Relaxed point defects in W2NiPt3 (Pmm2)

Each is one defect in a periodic cell, named by the atoms that it adds and removes. Nearby atoms may have rearranged, and its site needn't be the most stable one. Unless it was free, the lattice is the bulk crystal's, which may come from another functional.

One Ni vacancy (Ni7Pt24W16), relaxed in r2SCAN:
47
Lattice="5.4957 7.7612 0 5.4957 -7.7612 0 -5.4957 0 -8.1577" pbc="T T T"
Ni -1.374 -1.94 -6.873
Ni 1.374 -1.95 -6.866
Ni 4.122 -1.94 -6.873
Ni -1.357 1.94 -6.864
Ni 1.374 1.94 -6.877
Ni 4.105 1.94 -6.864
Ni 1.374 5.831 -6.866
Pt 0.011 -3.917 -5.616
Pt 2.737 -3.917 -5.616
Pt -2.759 0.037 -5.616
Pt -0.002 -0.007 -5.6
Pt 2.75 -0.007 -5.6
Pt 5.507 0.037 -5.616
Pt -0.002 3.888 -5.6
Pt 2.75 3.888 -5.6
W 1.374 -5.821 -4.175
W -1.374 -1.94 -4.217
W 1.374 -1.947 -4.208
W 4.122 -1.94 -4.217
W -1.383 1.94 -4.216
W 1.374 1.94 -4.22
W 4.13 1.94 -4.216
W 1.374 5.827 -4.208
Pt 2.754 -3.873 -2.853
Pt 5.501 -3.889 -2.851
Pt 0.005 0.008 -2.851
Pt 2.743 0.008 -2.851
Pt 5.49 -0.007 -2.853
Pt 8.249 -0.007 -2.853
Pt 2.743 3.873 -2.851
Pt 5.49 3.888 -2.853
Pt 6.87 1.94 -1.351
Pt 4.133 -5.821 -1.309
Pt 1.374 -1.934 -1.322
Pt 4.122 -1.94 -1.319
Pt 6.87 -1.947 -1.322
Pt 4.11 1.94 -1.309
Pt 4.122 5.821 -1.319
Pt 1.374 1.94 -1.23
W 2.744 -3.88 -0.021
W 5.483 -3.87 -0.015
W 2.761 -0.01 -0.015
W 5.5 0 -0.021
W 8.24 0 -0.021
W 2.761 3.891 -0.015
W 5.5 3.881 -0.021
W 5.483 7.751 -0.015
